Relaxed crystal structures

Ni3FeO4 (Fmmm), relaxed in r2SCAN+U:
{"group": "Fmmm", "cell": {"a": 5.918, "b": 5.992, "c": 8.498}, "sites": [["Ni", "4a", 0, 0, 0], ["Ni", "8f", 0.25, 0.25, 0.25], ["Fe", "4b", 0, 0, 0.5], ["O", "8e", 0.25, 0.25, 0], ["O", "8i", 0, 0, 0.2427]]}

LiNi2FeO4 (I4/mmm), relaxed in HSE06:
{"group": "I4/mmm", "cell": {"a": 4.12, "c": 8.4}, "sites": [["Fe", "2a", 0, 0, 0], ["Li", "2b", 0, 0, 0.5], ["Ni", "4d", 0, 0.5, 0.25], ["O", "4c", 0, 0.5, 0], ["O", "4e", 0, 0, 0.2376]]}

CuNi2FeO4 (Cmmm), relaxed in r2SCAN+U:
{"group": "Cmmm", "cell": {"a": 5.927, "b": 8.608, "c": 5.972}, "sites": [["Cu", "2a", 0, 0, 0], ["Cu", "2c", 0.5, 0, 0.5], ["Ni", "8m", 0.25, 0.25, 0.2499], ["Fe", "2b", 0.5, 0, 0], ["Fe", "2d", 0, 0, 0.5], ["O", "4i", 0, 0.2607, 0], ["O", "4j", 0, 0.2346, 0.5], ["O", "8o", 0.2467, 0, 0.2619]]}
